Relaxed structures: P4mm BaTiO3(100) on F-43m CdS(110)

3 cells of BaTiO3(100) on 2 of CdS(110), with [001] along [1-10]; the film is strained by +2.6% and −1.7% in the plane and +0.1% along its normal. The learned potential PET-MAD placed the film on the substrate, for up to three pairs of terminations. DFT then relaxed up to 6 Å on each side of the interface, with the rest of the substrate held and the rest of the film rigid, and the same atoms of each slab alone.

The strained slab of P4mm BaTiO3(100) alone (15 Ba, 45 O and 15 Ti atoms), relaxed in r2SCAN+rVV10:
75
Lattice="4.1451 0 0 0 11.7241 0 0 0 32" pbc="T T F"
O 1.997 0.843 7.073
O 3.987 2.786 7.141
O 1.997 4.75 7.073
O 3.987 6.695 7.141
O 1.997 8.658 7.073
O 3.987 10.602 7.141
Ti 2.228 2.765 7.222
Ti 2.228 6.674 7.221
Ti 2.228 10.582 7.221
Ba 0.074 0.824 9.008
Ba 0.074 4.732 9.008
Ba 0.074 8.64 9.008
O 2.061 2.784 9.092
O 2.061 6.692 9.093
O 2.061 10.6 9.092
O 2.04 0.827 11.082
Ti 2.241 2.775 11.1
O 4.05 2.778 11.087
O 2.04 4.735 11.082
Ti 2.241 6.683 11.1
O 4.05 6.686 11.086
O 2.04 8.643 11.082
Ti 2.241 10.591 11.101
O 4.05 10.594 11.087
Ba 0.088 0.812 13.063
O 2.069 2.792 13.063
Ba 0.088 4.72 13.063
O 2.069 6.7 13.063
Ba 0.088 8.628 13.063
O 2.069 10.608 13.063
O 2.047 0.849 15.054
Ti 2.235 2.736 15.053
O 4.059 2.8 15.054
O 2.047 4.757 15.054
Ti 2.235 6.644 15.053
O 4.059 6.708 15.054
O 2.047 8.665 15.054
Ti 2.235 10.552 15.053
O 4.059 10.616 15.054
Ba 0.088 0.812 17.044
O 2.069 2.792 17.045
Ba 0.088 4.72 17.044
O 2.069 6.7 17.045
Ba 0.088 8.628 17.044
O 2.069 10.608 17.045
O 2.047 0.849 19.035
Ti 2.235 2.736 19.035
O 4.059 2.8 19.035
O 2.047 4.757 19.035
Ti 2.235 6.644 19.035
O 4.059 6.708 19.035
O 2.047 8.665 19.035
Ti 2.235 10.552 19.035
O 4.059 10.616 19.035
Ba 0.088 0.818 20.998
O 2.068 2.788 21.006
Ba 0.088 4.726 20.998
O 2.068 6.697 21.006
Ba 0.088 8.634 20.998
O 2.068 10.604 21.006
O 2.058 0.83 23.019
Ti 2.219 2.775 23.047
O 4.088 2.78 23.048
O 2.058 4.738 23.019
Ti 2.219 6.683 23.047
O 4.088 6.688 23.048
O 2.058 8.646 23.019
Ti 2.219 10.591 23.047
O 4.088 10.596 23.048
Ba 0.104 0.824 24.897
O 2.054 2.785 24.939
Ba 0.104 4.732 24.897
O 2.054 6.693 24.939
Ba 0.104 8.64 24.897
O 2.054 10.601 24.939

The interface (15 Ba, 22 Cd, 45 O, 22 S and 15 Ti atoms), relaxed in r2SCAN+rVV10:
119
Lattice="4.1451 0 0 0 11.7241 0 0 0 56" pbc="T T F"
S 2.08 1.59 7.264
S 2.08 7.452 7.264
Cd 0.007 0.443 7.913
Cd 0.007 6.305 7.913
Cd 2.078 2.964 9.361
Cd 2.078 8.827 9.361
S 0.005 4.418 9.53
S 0.005 10.28 9.53
S 2.076 1.511 11.502
S 2.076 7.373 11.502
Cd 0.003 0.048 11.596
Cd 0.003 5.91 11.596
Cd 2.072 2.931 13.606
S 0 4.396 13.606
Cd 2.072 8.793 13.606
S 0 10.258 13.606
Cd 0 0 15.679
S 2.072 1.466 15.679
Cd 0 5.862 15.679
S 2.072 7.327 15.679
Cd 2.072 2.931 17.751
S 0 4.396 17.751
Cd 2.072 8.793 17.751
S 0 10.258 17.751
Cd 0 0 19.824
S 2.072 1.466 19.824
Cd 0 5.862 19.824
S 2.072 7.327 19.824
Cd 2.072 2.931 21.896
S 0 4.396 21.896
Cd 2.072 8.793 21.896
S 0 10.258 21.896
Cd 0.001 0.062 23.882
S 2.073 7.261 23.889
S 2.074 1.526 24.008
Cd 0.001 5.803 24.049
Cd 2.073 8.743 25.93
S 0.001 10.231 25.905
Cd 2.075 3.098 26.028
S 0.003 4.492 26.24
Cd 0.002 0.431 27.429
S 2.081 7.327 27.934
S 2.074 1.566 28.107
Cd 0.011 6.023 28.451
O 4.128 5.661 30.628
Ba 2.129 3.725 30.835
Ba 2.136 11.603 30.93
O 4.112 1.785 30.958
Ba 2.116 7.755 30.955
O 4.114 9.709 30.963
O 1.972 5.716 32.746
Ti 0.117 1.825 32.79
O 1.987 1.838 32.826
O 4.088 3.807 32.782
Ti 0.135 5.721 32.838
O 4.106 7.652 32.779
Ti 0.117 9.676 32.811
O 1.984 9.658 32.86
O 4.105 11.605 32.903
Ba 2.133 3.746 34.827
O 4.135 5.735 34.768
Ba 2.135 7.705 34.831
O 4.114 1.869 34.868
O 4.109 9.618 34.863
Ba 2.13 11.601 34.853
Ti 0.139 1.783 36.813
O 1.963 1.847 36.814
O 4.097 3.804 36.814
Ti 0.139 5.691 36.813
O 1.963 5.755 36.814
O 4.097 7.712 36.814
Ti 0.139 9.599 36.813
O 1.963 9.663 36.814
O 4.097 11.62 36.814
O 4.119 1.838 38.805
Ba 2.137 3.767 38.804
O 4.119 5.746 38.805
Ba 2.137 7.675 38.804
O 4.119 9.655 38.805
Ba 2.137 11.583 38.804
Ti 0.139 1.783 40.794
O 1.963 1.847 40.795
O 4.097 3.804 40.795
Ti 0.139 5.691 40.794
O 1.963 5.755 40.795
O 4.097 7.712 40.795
Ti 0.139 9.599 40.794
O 1.963 9.663 40.795
O 4.097 11.62 40.795
O 4.119 1.838 42.786
Ba 2.137 3.767 42.785
O 4.119 5.746 42.786
Ba 2.137 7.675 42.785
O 4.119 9.655 42.786
Ba 2.137 11.583 42.785
Ti 0.143 1.798 44.748
Ti 0.143 5.706 44.748
Ti 0.143 9.614 44.748
O 1.95 1.829 44.762
O 4.085 3.798 44.768
O 1.95 5.737 44.762
O 4.085 7.706 44.768
O 1.95 9.645 44.762
O 4.085 11.614 44.768
O 4.111 1.837 46.755
Ba 2.13 3.773 46.839
O 4.111 5.745 46.755
Ba 2.13 7.681 46.839
O 4.111 9.653 46.755
Ba 2.13 11.589 46.839
Ti 0.138 1.796 48.63
Ti 0.138 5.705 48.63
Ti 0.138 9.613 48.63
O 1.898 1.841 48.713
O 1.898 5.749 48.713
O 1.898 9.657 48.713
O 4.05 3.816 48.792
O 4.05 7.724 48.792
O 4.05 11.632 48.792

The strained slab of P4mm BaTiO3(100) alone (15 Ba, 45 O and 15 Ti atoms), relaxed in r2SCAN+rVV10:
75
Lattice="4.1451 0 0 0 11.7241 0 0 0 32" pbc="T T F"
O 4.105 1.862 7.054
Ba 2.149 3.81 7.1
O 4.105 5.77 7.054
Ba 2.149 7.718 7.1
O 4.105 9.678 7.054
Ba 2.149 11.626 7.1
Ti 0.122 1.854 8.948
Ti 0.122 5.762 8.948
Ti 0.122 9.67 8.948
O 1.989 1.858 8.953
O 4.104 3.815 8.978
O 1.989 5.766 8.953
O 4.104 7.723 8.978
O 1.989 9.674 8.953
O 4.104 11.631 8.978
O 4.116 1.865 10.985
Ba 2.132 3.804 11
O 4.116 5.773 10.985
Ba 2.132 7.712 11
O 4.116 9.681 10.985
Ba 2.132 11.62 11
Ti 0.136 1.813 12.962
O 1.96 1.877 12.963
O 4.094 3.834 12.962
Ti 0.136 5.721 12.962
O 1.96 5.785 12.963
O 4.094 7.742 12.962
Ti 0.136 9.629 12.962
O 1.96 9.693 12.963
O 4.094 11.65 12.962
O 4.116 1.869 14.954
Ba 2.134 3.797 14.953
O 4.116 5.777 14.954
Ba 2.134 7.705 14.953
O 4.116 9.685 14.954
Ba 2.134 11.613 14.953
Ti 0.136 1.813 16.943
O 1.96 1.877 16.944
O 4.094 3.834 16.944
Ti 0.136 5.721 16.943
O 1.96 5.785 16.944
O 4.094 7.742 16.944
Ti 0.136 9.629 16.943
O 1.96 9.693 16.944
O 4.094 11.65 16.944
O 4.116 1.869 18.935
Ba 2.134 3.797 18.934
O 4.116 5.777 18.935
Ba 2.134 7.705 18.934
O 4.116 9.685 18.935
Ba 2.134 11.613 18.934
Ti 0.141 1.828 20.896
O 1.947 1.859 20.91
O 4.082 3.829 20.916
Ti 0.141 5.736 20.896
O 1.947 5.767 20.91
O 4.082 7.737 20.916
Ti 0.141 9.644 20.896
O 1.947 9.675 20.91
O 4.082 11.645 20.916
O 4.108 1.867 22.903
O 4.108 5.775 22.903
O 4.108 9.683 22.903
Ba 2.127 3.803 22.988
Ba 2.127 7.711 22.988
Ba 2.127 11.619 22.988
Ti 0.135 1.827 24.779
Ti 0.135 5.735 24.779
Ti 0.135 9.643 24.779
O 1.895 1.871 24.862
O 4.047 3.846 24.941
O 1.895 5.779 24.862
O 4.047 7.754 24.941
O 1.895 9.687 24.862
O 4.047 11.662 24.941
